Relaxed structures from a DFT study of these cases:
- a Ga vacancy near the interface of amorphous SiO2 on amorphous InGaZnO4
- a Ga vacancy with added H near the interface of amorphous SiO2 on amorphous InGaZnO4

They can include metastable forms and reference structures, such as a clean host or a free molecule. Learned potentials proposed many of the starting structures, and made any amorphous part.

A periodic cell (Ga19HIn20O150Si35Zn20, charge +3, net moment 1 μB), relaxed in HSE06:
245
Lattice="11 0 0 0 11 0 0 0 26.3236" pbc="T T T"
O 6.898 4.548 0.012
Si 9.331 10.083 0.077
O 7.633 9.976 0.172
O 4.654 10.303 0.264
O 6.718 1.903 0.376
O 9.783 0.533 0.481
Zn 8.884 2.146 0.503
O 4.66 3.775 0.572
Zn 0.472 5.791 0.562
O 1.594 7.458 0.551
Ga 6.282 0.164 0.699
O 2.097 2.49 0.716
O 1.993 10.381 0.812
In 5.456 5.811 0.929
O 9.576 6.006 1.042
O 6.743 7.445 1.126
O 10.029 9.028 1.132
Zn 3.059 3.874 1.886
In 8.704 7.589 1.921
Ga 0.93 8.782 1.854
In 1.849 1.004 2.156
O 9.231 3.124 2.159
O 1.115 4.75 2.222
Zn 4.55 9.485 2.518
O 6.086 10.892 2.494
O 4.399 5.448 2.704
O 2.653 8.504 2.848
Ga 10.784 3.628 2.923
O 10.961 7.534 3.117
O 0.71 10.331 3.152
Zn 7.944 2.421 3.326
O 6.128 2.908 3.259
O 3.466 10.983 3.282
O 3.232 2.584 3.353
O 0.648 2.115 3.583
Zn 3.695 7.054 3.672
O 8.212 8.58 3.712
Ga 5.626 4.567 3.82
Zn 0.867 5.969 3.837
In 5.007 1.283 3.893
Zn 7.378 10.318 3.861
O 7.097 5.67 3.963
O 5.149 8.332 4.097
Ga 2.236 9.884 4.151
O 8.581 0.839 4.259
O 10.382 4.57 4.545
In 10.649 0.585 4.699
Zn 6.829 7.464 4.739
In 10.003 8.168 4.844
O 2.47 6.179 4.943
Ga 2.418 2.225 4.978
O 6.118 0.021 5.284
O 1.769 0.54 5.441
In 8.462 5.004 5.412
O 4.867 4.671 5.508
O 2.732 9.042 5.702
O 4.157 1.931 5.761
O 7.336 3.269 5.793
Zn 5.017 9.36 5.831
O 10.693 9.807 5.801
O 8.676 6.997 5.975
O 1.868 3.552 6.235
Ga 3.183 4.942 6.225
O 0.281 6.998 6.192
In 7.872 1.258 6.322
O 10.083 1.875 6.324
Zn 10.865 3.663 6.325
Ga 2.009 7.521 6.462
O 6.209 7.95 6.732
Ga 5.726 3.614 6.806
Ga 4.519 0.945 7.269
O 8.2 10.424 7.271
In 2.027 10.463 7.259
O 9.416 4.798 7.427
O 3.241 6.421 7.399
Ga 10.098 6.619 7.579
Zn 10.049 9.851 7.638
O 4.361 10.15 7.572
O 6.026 1.881 7.659
Ga 7.56 8.749 7.697
O 3.956 3.894 7.837
Zn 5.318 6.655 7.919
O 6.494 4.943 7.971
O 1.709 8.566 8.184
O 2.906 1.195 8.261
Zn 10.362 1.633 8.275
Ga 2.4 2.966 8.348
O 9.251 8.112 8.367
O 8.42 2.137 8.479
O 0.369 10.981 8.478
O 0.589 3.17 8.734
Ga 8.049 4.056 8.707
O 0.439 6.066 8.871
Ga 6.848 1.515 9.397
In 2.409 6.904 9.369
O 6.933 9.006 9.428
O 4.551 7.55 9.531
Zn 4.839 4.029 9.679
In 4.91 9.591 9.69
Ga 10.881 4.559 9.774
Zn 1.012 9.512 9.922
O 6.614 3.281 10.024
O 5.438 0.566 10.069
O 3.126 3 10.189
O 9.089 4.387 10.233
O 3.678 5.495 10.529
In 8.554 8.823 10.639
O 2.939 10.046 10.647
In 3.046 1.053 10.704
O 10.268 9.943 10.694
H 9.1 6.2 10.876
O 1.594 7.917 11.081
O 8.559 1.25 11.187
O 6.572 6.011 11.188
O 9.395 7.033 11.281
O 0.719 4.874 11.398
Ga 4.789 6.728 11.381
Ga 10.325 0.582 11.529
Zn 2.605 4.248 11.548
O 1.02 1.292 11.671
In 7.746 3.118 11.815
O 4.795 8.472 12.038
In 0.271 6.881 12.294
O 7.131 6.128 12.426
O 7.607 9.3 12.51
O 5.747 2.812 12.619
In 2.783 8.979 12.676
O 3.57 1.161 12.759
O 7.716 5.075 12.844
Zn 7.918 0.331 12.954
Zn 0.453 4.118 13.218
O 4.51 5.796 13.152
O 5.987 0.163 13.296
O 9.899 10.995 13.276
Si 5.058 1.509 13.384
Ga 5.827 9.239 13.44
O 2.404 4.378 13.487
O 2.156 7.066 13.525
O 10.395 8.384 13.525
O 8.241 2.254 13.739
O 10.349 5.607 13.705
O 1.325 10.165 13.742
In 1.668 1.305 13.788
Zn 8.532 8.122 13.795
O 10.861 2.517 13.924
Si 3.076 5.814 13.945
Si 10.753 9.857 14.068
O 4.13 9.363 14.413
In 5.326 4.033 14.507
O 6.728 8.002 14.593
O 4.827 2.127 14.845
Si 9.462 2.528 14.78
Si 9.796 5.486 15.22
O 6.465 5.361 15.34
O 9.2 4.004 15.411
O 8.685 6.675 15.43
O 3.47 5.702 15.513
O 10.208 9.94 15.586
O 2.029 1.85 15.671
Si 7.034 6.786 15.661
O 9.625 1.471 15.976
Si 4.114 9.724 16.027
O 0.057 5.681 16.177
O 5.411 10.642 16.25
O 2.778 10.489 16.479
O 7.865 10.729 16.644
Si 9.449 10.985 16.589
O 4.52 3.862 16.894
O 4.312 8.418 16.94
Si 2.453 1.022 16.972
Si 3.576 5.182 17.063
O 6.674 7.255 17.145
Si 6.476 0.236 17.297
O 6.311 1.853 17.362
O 2.098 4.888 17.617
Si 0.581 5.479 17.683
O 3.741 1.567 17.799
Si 4.958 2.604 17.86
Si 5.259 7.522 17.896
O 4.391 6.165 18.035
O 10.051 10.76 18.049
O 1.284 1.056 18.07
O 0.582 6.96 18.315
O 10.598 4.497 18.489
O 6.288 10.674 18.799
Si 10.996 0.716 18.952
O 10.097 2.025 19.248
O 5.247 3.199 19.327
O 5.686 8.177 19.305
O 2.551 8.068 19.671
Si 10.345 3.523 19.76
Si 1.095 7.368 19.781
Si 5.756 9.68 19.95
O 0.427 0.01 20.321
O 4.226 9.972 20.389
O 3.098 4.113 20.468
O 0.091 8.408 20.495
O 1.223 6.022 20.649
O 0.656 3.482 20.691
Si 4.677 3.908 20.652
O 9.093 4.045 20.653
O 5.292 5.393 20.872
Si 3.264 8.8 20.936
Si 1.724 4.579 21.143
Si 0.57 9.743 21.296
O 6.614 9.803 21.303
O 4.032 7.652 21.79
O 2.096 9.508 21.794
O 4.971 3.013 21.959
Si 5.006 6.405 22.101
Si 8.806 3.954 22.239
O 7.53 3.026 22.534
O 6.445 6.988 22.503
O 10.702 9.967 22.613
O 1.881 4.689 22.74
O 8.878 8.076 22.824
Si 6.654 10.388 22.831
O 5.992 0.858 22.914
O 8.544 5.425 22.915
Si 6.084 2.454 22.978
O 10.148 3.436 22.974
Si 7.879 6.876 23.187
O 8.227 10.617 23.154
O 4.356 5.519 23.322
Si 9.381 9.526 23.377
Si 2.922 5.013 23.913
O 5.982 9.427 23.93
O 5.757 2.943 24.498
Si 10.562 3.455 24.535
O 0.705 2.345 24.801
O 2.968 3.639 24.796
O 2.408 6.283 24.794
O 7.658 6.899 24.812
O 9.707 9.464 24.957
O 2.852 9.047 25.111
O 2.945 0.874 25.168
O 10.894 4.932 25.166
O 9.121 3.2 25.284
Si 2.206 2.331 25.415
In 6.283 8.392 25.616
In 8.731 5.277 25.668
Si 2.794 7.537 25.739
Si 3.103 10.434 25.936
Si 5.951 3.23 26.068
O 4.355 7.282 26.225

A periodic cell (Ga19HIn20O150Si35Zn20, charge +3, net moment 1 μB), relaxed in HSE06:
245
Lattice="11 0 0 0 11 0 0 0 26.3236" pbc="T T T"
O 6.896 4.549 0.001
Si 9.326 10.085 0.077
O 7.63 9.984 0.189
O 4.642 10.318 0.287
O 6.726 1.909 0.399
O 9.792 0.537 0.452
Zn 8.886 2.144 0.494
O 4.661 3.777 0.57
Zn 0.483 5.802 0.552
O 1.601 7.47 0.553
Ga 6.277 0.171 0.712
O 2.085 2.507 0.709
O 1.979 10.398 0.81
In 5.462 5.813 0.932
O 9.591 6.007 1.049
O 6.775 7.427 1.12
O 10.03 9.039 1.133
Zn 3.048 3.894 1.879
In 8.727 7.59 1.945
Ga 0.919 8.806 1.855
O 9.22 3.138 2.14
In 1.828 1.026 2.154
O 1.108 4.771 2.221
Zn 4.522 9.519 2.511
O 6.076 10.921 2.507
O 4.389 5.47 2.7
Ga 10.764 3.657 2.914
O 2.615 8.532 2.856
O 10.918 7.556 3.12
O 0.686 10.365 3.151
O 3.446 0.007 3.282
Zn 7.929 2.44 3.304
O 3.213 2.6 3.334
O 6.117 2.945 3.269
O 0.625 2.143 3.579
Zn 3.669 7.08 3.658
O 8.192 8.608 3.718
Ga 5.613 4.602 3.832
Zn 0.836 5.993 3.836
In 4.987 1.315 3.884
Zn 7.359 10.348 3.885
O 7.089 5.704 3.962
O 5.12 8.365 4.078
Ga 2.208 9.922 4.16
O 8.561 0.875 4.266
O 10.346 4.602 4.529
In 10.631 0.622 4.71
Zn 6.792 7.497 4.722
O 2.442 6.221 4.928
In 9.976 8.203 4.857
Ga 2.396 2.267 4.966
O 6.084 0.061 5.292
O 1.76 0.578 5.439
In 8.442 5.042 5.419
O 4.857 4.742 5.518
O 4.151 2.001 5.744
O 2.716 9.078 5.705
O 7.301 3.314 5.822
Zn 4.974 9.39 5.824
O 10.71 9.833 5.798
O 8.646 7.045 6.006
O 1.83 3.605 6.175
Ga 3.147 4.974 6.212
O 0.249 7.019 6.191
In 7.85 1.3 6.334
O 10.051 1.912 6.337
Zn 10.846 3.698 6.32
Ga 1.975 7.559 6.45
O 6.168 7.963 6.705
Ga 5.686 3.648 6.808
Ga 4.484 0.986 7.238
O 8.199 10.419 7.186
In 1.999 10.502 7.273
O 9.385 4.827 7.408
O 3.205 6.456 7.383
Ga 10.069 6.645 7.586
Zn 10.036 9.884 7.628
O 4.34 10.197 7.56
O 5.98 1.923 7.683
Ga 7.529 8.77 7.654
O 3.909 3.929 7.814
Zn 5.257 6.705 7.907
O 6.421 4.929 8.071
O 2.884 1.235 8.238
O 1.653 8.6 8.175
Zn 10.342 1.682 8.294
Ga 2.4 2.995 8.4
O 9.221 8.143 8.392
O 0.329 0.024 8.476
O 8.379 2.15 8.508
O 0.59 3.216 8.735
Ga 8.048 4.08 8.754
O 0.415 6.119 8.875
In 2.368 6.94 9.348
Ga 6.779 1.582 9.41
O 6.899 9.068 9.375
O 4.48 7.649 9.479
Zn 4.888 4.108 9.623
In 4.875 9.671 9.699
Ga 10.887 4.608 9.786
Zn 1.024 9.55 9.941
O 5.407 0.626 10.126
O 3.16 3.022 10.208
O 6.627 3.298 10.152
O 9.116 4.466 10.2
O 3.72 5.537 10.437
In 8.558 8.866 10.544
O 2.863 10.105 10.575
O 10.296 9.944 10.729
In 3.037 1.089 10.755
H 9.019 6.269 11.124
O 1.648 7.895 11.143
O 8.611 1.239 11.295
O 6.588 6.514 11.274
Ga 4.694 6.902 11.307
O 0.765 4.899 11.396
Zn 2.684 4.334 11.532
O 9.35 7.119 11.463
Ga 10.35 0.559 11.614
O 1.029 1.301 11.743
O 6.604 5.355 11.947
O 4.746 8.688 11.925
In 7.689 2.97 12.008
In 0.319 6.865 12.372
O 7.616 9.314 12.409
O 7.754 5.109 12.491
In 2.774 8.966 12.743
O 3.559 1.052 12.812
O 5.715 2.748 12.825
Zn 7.967 0.228 13.042
O 4.391 6.156 13.02
Zn 0.518 4.067 13.191
O 6.02 0.103 13.344
Zn 8.525 7.851 13.395
Ga 5.857 9.196 13.361
O 9.926 10.937 13.357
Si 5.029 1.386 13.469
O 2.473 4.428 13.46
O 10.386 8.318 13.608
O 10.327 5.505 13.675
O 2.056 7.1 13.713
O 1.322 10.117 13.796
In 1.653 1.248 13.852
O 8.231 2.14 13.909
O 10.867 2.499 13.946
Si 3.104 5.883 13.934
Si 10.752 9.777 14.149
O 6.767 7.843 14.348
O 4.18 9.306 14.424
Si 9.507 2.477 14.863
In 5.373 3.747 14.866
O 4.744 1.877 14.972
O 6.542 5.255 15.057
Si 9.808 5.435 15.207
O 8.69 6.602 15.396
O 9.229 3.955 15.474
O 3.621 5.602 15.473
Si 7.045 6.692 15.48
O 2.006 1.853 15.726
O 10.295 9.906 15.687
Si 4.131 9.674 16.028
O 9.746 1.444 16.068
O 0.078 5.669 16.148
O 5.457 10.526 16.323
O 2.81 10.485 16.443
O 7.907 10.748 16.619
Si 9.502 10.951 16.647
O 6.589 7.163 16.938
O 4.239 8.359 16.945
Si 2.446 0.983 16.994
O 4.549 3.809 16.957
Si 3.599 5.162 17.054
Si 6.523 0.195 17.311
O 6.293 1.815 17.37
O 2.113 4.886 17.571
Si 0.589 5.472 17.655
Si 5.27 7.481 17.823
O 3.714 1.53 17.862
Si 4.951 2.527 17.943
O 4.42 6.118 18.042
O 1.28 0.944 18.093
O 10.012 10.715 18.143
O 0.587 6.947 18.298
O 10.627 4.481 18.476
O 6.392 10.674 18.832
Si 10.99 0.681 18.998
O 10.123 2.019 19.247
O 5.797 8.15 19.194
O 5.261 3.135 19.389
O 2.57 8.036 19.637
Si 10.368 3.517 19.753
Si 1.105 7.36 19.761
Si 5.824 9.624 19.915
O 4.28 9.907 20.304
O 0.418 0.026 20.394
O 3.116 4.126 20.474
O 0.124 8.416 20.481
O 9.107 4.035 20.638
O 1.223 6.018 20.638
O 0.676 3.48 20.689
Si 4.684 3.883 20.694
O 5.338 5.351 20.894
Si 3.3 8.77 20.887
Si 1.733 4.585 21.145
Si 0.611 9.727 21.315
O 6.632 9.729 21.299
O 4.065 7.622 21.742
O 2.156 9.502 21.755
O 4.945 2.988 22.004
Si 5.033 6.386 22.101
Si 8.81 3.944 22.224
O 7.523 3.025 22.512
O 6.461 6.985 22.509
O 1.888 4.706 22.74
O 10.78 9.895 22.666
O 8.904 8.055 22.811
Si 6.699 10.361 22.809
O 6.033 0.831 22.877
O 8.552 5.413 22.89
Si 6.096 2.426 22.983
O 10.148 3.424 22.964
O 8.28 10.601 23.09
Si 7.9 6.862 23.181
O 4.366 5.52 23.325
Si 9.412 9.498 23.372
Si 2.93 5.021 23.917
O 6.043 9.425 23.938
O 5.776 2.899 24.508
Si 10.563 3.457 24.526
O 0.71 2.35 24.787
O 2.973 3.645 24.792
O 2.423 6.292 24.8
O 7.684 6.886 24.805
O 9.675 9.443 24.962
O 2.861 9.058 25.117
O 2.949 0.883 25.169
O 10.897 4.933 25.157
O 9.123 3.202 25.275
Si 2.206 2.34 25.411
In 6.322 8.382 25.621
In 8.739 5.272 25.685
Si 2.805 7.548 25.747
Si 3.098 10.447 25.945
Si 5.955 3.225 26.074
O 4.369 7.294 26.231

A periodic cell (Ga19HIn20O150Si35Zn20, charge +2), relaxed in HSE06:
245
Lattice="11 0 0 0 11 0 0 0 26.3236" pbc="T T T"
O 6.879 4.576 0.016
Si 9.316 10.126 0.072
O 7.618 9.998 0.161
O 4.635 10.329 0.296
O 6.692 1.931 0.368
O 9.736 0.581 0.483
Zn 8.835 2.198 0.63
O 4.638 3.812 0.585
Zn 0.469 5.803 0.583
O 1.577 7.483 0.558
Ga 6.279 0.196 0.706
O 2.102 2.525 0.744
O 1.974 10.425 0.827
In 5.445 5.84 0.941
O 9.574 6.029 1.049
O 6.761 7.453 1.124
O 10.028 9.068 1.12
Zn 3.051 3.905 1.932
In 8.729 7.617 1.938
Ga 0.913 8.822 1.867
In 1.85 1.048 2.193
O 9.181 3.157 2.276
O 1.097 4.782 2.256
Zn 4.538 9.527 2.478
O 6.098 10.92 2.494
O 4.401 5.474 2.718
O 2.603 8.529 2.852
Ga 10.755 3.673 2.981
O 10.919 7.571 3.141
O 6.116 2.931 3.237
O 0.711 10.376 3.163
O 3.47 0.007 3.281
O 3.239 2.607 3.393
O 0.645 2.16 3.609
Zn 7.955 2.559 3.599
Zn 3.663 7.085 3.658
O 8.214 8.608 3.706
Ga 5.637 4.584 3.821
In 5.032 1.295 3.905
Zn 0.838 6.009 3.874
Zn 7.4 10.358 3.854
O 7.11 5.689 4.015
O 5.116 8.367 4.01
Ga 2.239 9.91 4.168
O 8.614 0.837 4.309
O 10.342 4.653 4.585
In 10.685 0.6 4.719
Zn 6.765 7.506 4.659
O 2.478 6.182 4.945
In 9.987 8.215 4.89
Ga 2.483 2.232 5.039
O 6.123 0.008 5.272
O 1.825 0.548 5.456
O 4.893 4.641 5.511
In 8.401 5.125 5.579
O 7.429 3.232 5.683
O 2.768 9.031 5.692
O 4.219 1.937 5.807
Zn 5.013 9.372 5.807
O 10.809 9.808 5.814
O 8.571 7.189 6.055
Ga 3.228 4.955 6.231
O 0.288 6.989 6.203
O 10.173 1.897 6.324
O 1.923 3.569 6.281
Zn 10.897 3.699 6.276
In 7.928 1.203 6.366
Ga 2.035 7.519 6.47
O 6.132 7.917 6.629
Ga 5.788 3.577 6.786
O 8.285 10.283 7.138
Ga 4.608 0.953 7.339
In 2.112 10.452 7.278
O 9.522 4.853 7.434
O 3.27 6.409 7.398
Ga 7.699 8.535 7.47
O 6.151 1.87 7.63
O 4.363 10.155 7.559
O 6.708 4.97 7.748
Ga 10.308 6.605 7.725
Zn 10.116 9.841 7.66
O 4.076 3.897 7.898
Zn 5.377 6.64 7.906
O 1.74 8.528 8.179
O 2.972 1.214 8.285
Zn 10.488 1.641 8.251
O 8.537 2.115 8.428
Ga 2.488 2.991 8.373
O 9.4 8.073 8.395
O 0.453 10.971 8.48
Ga 8.13 4.045 8.679
O 0.677 3.145 8.784
O 0.6 5.987 8.938
O 6.978 8.816 9.203
In 2.522 6.903 9.412
Ga 7.044 1.475 9.462
O 4.604 7.513 9.521
In 5.014 9.549 9.632
Zn 4.879 3.916 9.811
O 6.717 3.313 9.906
Ga 10.977 4.499 9.853
Zn 1.013 9.469 9.915
O 5.606 0.49 9.954
O 3.143 2.974 10.246
O 9.169 4.331 10.225
In 8.525 8.717 10.509
O 3.765 5.463 10.584
O 10.215 9.908 10.587
O 2.986 10.024 10.606
In 2.933 1.022 10.719
H 9.076 6.156 10.961
O 8.494 1.236 11.075
O 1.591 7.913 11.076
O 6.704 6.145 11.249
O 9.465 7.001 11.235
Ga 4.911 6.679 11.438
Ga 10.264 0.511 11.461
O 0.772 4.831 11.473
O 0.954 1.228 11.641
Zn 2.672 4.247 11.623
In 7.813 3.182 11.757
O 4.776 8.438 12.041
O 5.736 2.669 12.296
In 0.3 6.842 12.316
O 7.549 9.257 12.358
O 7.243 6.138 12.55
In 2.78 8.943 12.666
O 3.527 1.156 12.774
Zn 7.843 0.285 12.852
O 7.433 4.835 13.001
O 4.537 5.765 13.196
O 9.818 10.944 13.199
O 5.939 0.139 13.275
Si 5.064 1.541 13.284
Zn 0.507 4.113 13.338
Ga 5.804 9.23 13.422
O 2.43 4.357 13.55
O 2.178 7.021 13.487
Zn 8.431 7.883 13.496
O 10.311 8.325 13.485
O 8.214 2.207 13.663
O 10.318 5.569 13.708
O 1.239 10.11 13.699
In 1.615 1.234 13.784
O 10.835 2.48 13.909
Si 3.102 5.792 14.001
Si 10.654 9.801 14.016
In 5.71 4.149 14.204
O 4.09 9.339 14.413
O 6.745 8.058 14.571
O 5.014 2.323 14.685
Si 9.412 2.487 14.73
Si 9.729 5.442 15.211
O 9.125 3.955 15.371
O 8.617 6.62 15.394
O 6.229 5.507 15.544
O 10.141 9.925 15.541
O 2.067 1.836 15.629
O 3.357 5.827 15.579
Si 6.998 6.869 15.687
O 9.565 1.442 15.936
Si 4.076 9.723 16.019
O 10.982 5.609 16.192
O 5.345 10.687 16.219
O 2.723 10.47 16.468
Si 9.388 10.959 16.555
O 7.806 10.725 16.659
O 4.415 3.851 16.936
Si 2.434 1.013 16.95
O 4.297 8.455 16.976
Si 3.57 5.215 17.068
O 6.713 7.429 17.166
Si 6.412 0.252 17.284
O 6.265 1.867 17.362
O 2.084 4.955 17.666
Si 0.546 5.464 17.69
O 3.715 1.528 17.801
Si 4.901 2.612 17.854
Si 5.269 7.554 17.904
O 1.233 1.082 18.017
O 4.437 6.178 18.033
O 10.02 10.751 18.01
O 0.478 6.95 18.32
O 10.596 4.458 18.517
O 6.206 10.679 18.785
Si 10.97 0.698 18.913
O 10.075 1.994 19.276
O 5.204 3.165 19.345
O 5.649 8.181 19.346
O 2.48 8.044 19.668
Si 10.337 3.491 19.785
Si 1.018 7.349 19.776
Si 5.691 9.697 19.951
O 0.438 10.968 20.261
O 4.153 9.963 20.385
O 3.073 4.139 20.486
O 0.024 8.388 20.508
O 1.15 6.004 20.649
O 0.639 3.454 20.733
Si 4.65 3.904 20.653
O 9.083 4.016 20.68
O 5.29 5.38 20.88
Si 3.209 8.774 20.924
Si 1.691 4.581 21.156
Si 0.529 9.73 21.276
O 6.543 9.852 21.308
O 3.996 7.634 21.773
O 2.042 9.467 21.8
O 4.932 3.017 21.972
Si 4.989 6.404 22.092
Si 8.783 3.953 22.263
O 6.424 7.003 22.499
O 7.494 3.039 22.559
O 10.649 10.011 22.576
O 1.856 4.72 22.752
O 8.854 8.097 22.83
Si 6.603 10.408 22.843
O 8.527 5.439 22.906
O 5.949 0.877 22.964
Si 6.044 2.475 22.999
O 10.104 3.429 23.03
Si 7.859 6.888 23.182
O 8.18 10.632 23.153
O 4.341 5.53 23.324
Si 9.348 9.556 23.369
Si 2.904 5.04 23.919
O 5.946 9.432 23.939
O 5.715 2.986 24.509
Si 10.538 3.46 24.587
O 0.694 2.36 24.84
O 2.944 3.671 24.809
O 2.405 6.318 24.798
O 7.644 6.909 24.808
O 9.696 9.516 24.946
O 2.837 9.081 25.132
O 2.943 0.908 25.189
O 10.886 4.949 25.183
Si 2.198 2.363 25.443
O 9.117 3.217 25.371
In 6.286 8.408 25.626
In 8.717 5.301 25.686
Si 2.781 7.567 25.754
Si 3.087 10.467 25.959
Si 5.926 3.261 26.079
O 4.342 7.316 26.247

A periodic cell (Ga19HIn20O150Si35Zn20, charge +1, net moment 1 μB), relaxed in HSE06:
245
Lattice="11 0 0 0 11 0 0 0 26.3236" pbc="T T T"
O 6.869 4.557 0.002
Si 9.318 10.086 0.084
O 4.741 10.313 0.061
O 7.625 9.966 0.181
O 9.755 0.554 0.424
O 6.712 1.904 0.402
O 1.569 7.484 0.526
Zn 8.85 2.162 0.563
O 4.643 3.765 0.573
Zn 0.439 5.809 0.588
Ga 6.278 0.162 0.712
O 2.159 2.488 0.729
O 2.113 10.422 0.819
In 5.399 5.806 0.925
O 9.533 6.054 0.998
O 6.644 7.47 1.123
O 10.018 9.049 1.147
In 8.622 7.624 1.847
Ga 0.953 8.739 1.894
Zn 3.023 3.863 1.966
In 1.907 0.996 2.196
O 9.109 3.217 2.166
O 1.087 4.737 2.195
O 6.059 10.812 2.484
O 4.344 5.413 2.7
Zn 4.618 9.408 2.689
O 2.738 8.469 2.849
Ga 10.735 3.607 2.869
O 0.029 7.49 3.092
O 0.76 10.263 3.13
O 6.042 2.845 3.227
O 3.512 10.951 3.349
O 0.499 2.021 3.365
Zn 7.898 2.482 3.422
O 3.174 2.55 3.458
O 8.207 8.587 3.627
Ga 5.584 4.516 3.809
Zn 3.695 7.006 3.754
Zn 7.439 10.329 3.832
O 7.048 5.615 3.911
Zn 0.857 5.91 3.89
In 5.041 1.219 4.013
O 8.578 0.865 4.249
O 5.168 8.245 4.232
Ga 2.252 9.847 4.159
O 10.408 4.527 4.505
In 10.653 0.621 4.668
Zn 6.885 7.431 4.776
In 9.997 8.157 4.765
O 2.459 6.141 4.989
Ga 2.566 2.19 5.166
In 8.467 4.973 5.344
O 6.205 10.937 5.271
O 1.75 0.556 5.429
O 4.819 4.577 5.491
O 7.334 3.215 5.671
O 2.687 9.025 5.715
O 10.58 9.833 5.705
O 8.614 6.984 5.788
O 4.247 1.84 5.932
Zn 5.1 9.371 5.929
O 0.26 7.041 6.145
O 10.092 1.857 6.333
O 1.881 3.545 6.281
Ga 3.191 4.942 6.294
In 7.919 1.256 6.368
Zn 10.868 3.65 6.351
Ga 1.988 7.518 6.524
Ga 5.728 3.541 6.775
O 6.249 7.984 6.87
O 9.46 4.82 7.269
In 2.07 10.472 7.26
O 3.272 6.437 7.431
O 8.193 10.494 7.445
Ga 10.119 6.604 7.555
Zn 10.058 9.83 7.564
O 4.312 10.135 7.594
Ga 4.562 0.963 7.663
O 6.15 1.875 7.664
O 6.505 4.933 7.842
O 3.961 3.881 7.889
Ga 7.57 8.793 7.853
Zn 5.343 6.628 7.96
O 1.736 8.572 8.21
O 2.811 1.224 8.293
Zn 10.355 1.63 8.332
O 9.279 8.108 8.252
Ga 2.367 2.998 8.426
O 0.37 10.954 8.402
O 8.482 2.253 8.542
O 0.554 3.206 8.743
Ga 8.016 4.13 8.698
O 0.53 6.068 8.752
In 2.4 6.93 9.434
Ga 6.886 1.498 9.497
O 4.593 7.514 9.599
O 6.914 9.11 9.562
O 5.137 0.674 9.725
Ga 10.8 4.642 9.698
In 4.835 9.567 9.726
Zn 4.808 4.03 9.75
O 6.613 3.332 10.023
O 9.029 4.948 9.961
Zn 0.959 9.618 9.951
O 3.109 3.034 10.239
O 3.632 5.516 10.619
O 2.907 10.076 10.704
O 10.315 10.389 10.726
In 3.122 1.091 10.829
In 8.438 9.581 10.835
H 8.864 6.727 10.931
O 7.75 0.802 11.029
O 1.48 7.991 11.089
O 0.654 5.007 11.313
O 6.557 5.877 11.338
O 9.801 2.668 11.435
Ga 4.774 6.717 11.498
O 9.188 7.459 11.487
Zn 2.468 4.253 11.592
Ga 10.493 0.968 11.692
In 7.783 2.942 11.795
O 1.249 1.497 11.873
O 4.742 8.491 12.088
O 6.961 5.132 12.32
In 0.189 6.907 12.321
O 5.786 2.701 12.578
Zn 10.835 3.847 12.668
In 2.699 8.998 12.73
O 7.546 9.419 12.705
O 3.63 1.113 12.887
Zn 7.866 0.35 13.221
O 4.423 5.8 13.215
O 9.878 0.085 13.271
Si 5.079 1.519 13.517
O 2.325 4.302 13.499
O 2.085 7.02 13.513
Zn 8.506 7.886 13.468
Ga 5.777 9.217 13.528
O 5.946 0.151 13.57
O 10.18 5.521 13.585
O 10.398 8.441 13.59
O 8.232 2.228 13.845
O 1.313 10.274 13.763
In 1.774 1.531 13.939
Si 2.946 5.727 13.98
O 10.89 2.6 14.12
Si 10.741 9.937 14.069
In 5.447 4.167 14.2
O 6.661 7.777 14.403
O 4.068 9.301 14.486
O 4.85 2.342 14.866
Si 9.457 2.552 14.887
Si 9.775 5.466 15.155
O 6.485 5.259 15.44
O 8.683 6.671 15.375
O 9.131 4.031 15.472
O 3.371 5.68 15.547
Si 7.035 6.726 15.594
O 10.252 10.054 15.609
O 2.064 1.895 15.864
O 9.589 1.539 16.125
O 0.052 5.686 16.105
Si 4.053 9.7 16.08
O 5.352 10.626 16.282
Si 9.425 0.013 16.618
O 2.726 10.47 16.55
O 7.839 10.729 16.58
O 4.398 3.799 17.029
O 6.651 7.31 17.04
O 4.257 8.419 17.018
Si 2.446 0.986 17.11
Si 3.534 5.148 17.078
Si 6.461 0.219 17.277
O 6.283 1.827 17.377
Si 0.527 5.501 17.632
O 2.046 4.936 17.673
O 3.753 1.466 17.948
Si 4.932 2.561 17.915
Si 5.266 7.491 17.866
O 4.411 6.134 18.013
O 9.965 10.764 18.107
O 1.264 0.985 18.201
O 0.5 6.982 18.282
O 10.534 4.528 18.459
O 6.35 10.621 18.774
Si 10.916 0.712 19.011
O 10.05 2.054 19.261
O 5.736 8.118 19.285
O 5.292 3.117 19.393
O 2.532 8.085 19.599
Si 10.309 3.562 19.74
Si 1.082 7.372 19.725
Si 5.8 9.629 19.909
O 4.265 9.937 20.326
O 0.274 0.02 20.413
O 3.096 4.047 20.464
O 0.096 8.396 20.486
O 1.268 6.026 20.586
O 0.63 3.512 20.656
Si 4.676 3.86 20.67
O 9.084 4.09 20.678
O 5.267 5.357 20.866
Si 3.267 8.795 20.862
Si 1.728 4.579 21.103
Si 0.56 9.721 21.308
O 6.65 9.782 21.262
O 4.012 7.635 21.725
O 2.119 9.54 21.716
O 4.954 3.002 22.008
Si 4.985 6.395 22.07
Si 8.8 3.959 22.264
O 7.527 3.019 22.535
O 6.434 6.963 22.456
O 1.868 4.708 22.702
O 10.767 9.849 22.685
O 8.863 8.043 22.833
Si 6.701 10.368 22.786
O 6.032 0.835 22.893
Si 6.09 2.432 22.994
O 10.142 3.435 22.996
O 8.512 5.41 22.979
O 8.28 10.602 23.094
Si 7.833 6.873 23.21
O 4.33 5.543 23.309
Si 9.391 9.482 23.392
Si 2.888 5.047 23.891
O 6.046 9.375 23.855
O 5.763 2.904 24.515
Si 10.55 3.459 24.565
O 2.354 6.335 24.733
O 0.709 2.367 24.837
O 2.944 3.687 24.789
O 7.582 6.911 24.823
O 9.674 9.431 24.973
O 2.954 0.911 25.122
O 2.833 9.078 25.078
O 10.876 4.943 25.174
O 9.113 3.196 25.31
Si 2.222 2.36 25.429
In 8.696 5.278 25.646
In 6.186 8.442 25.623
Si 2.755 7.567 25.704
Si 3.146 10.47 25.891
Si 5.941 3.222 26.087
O 4.309 7.271 26.18
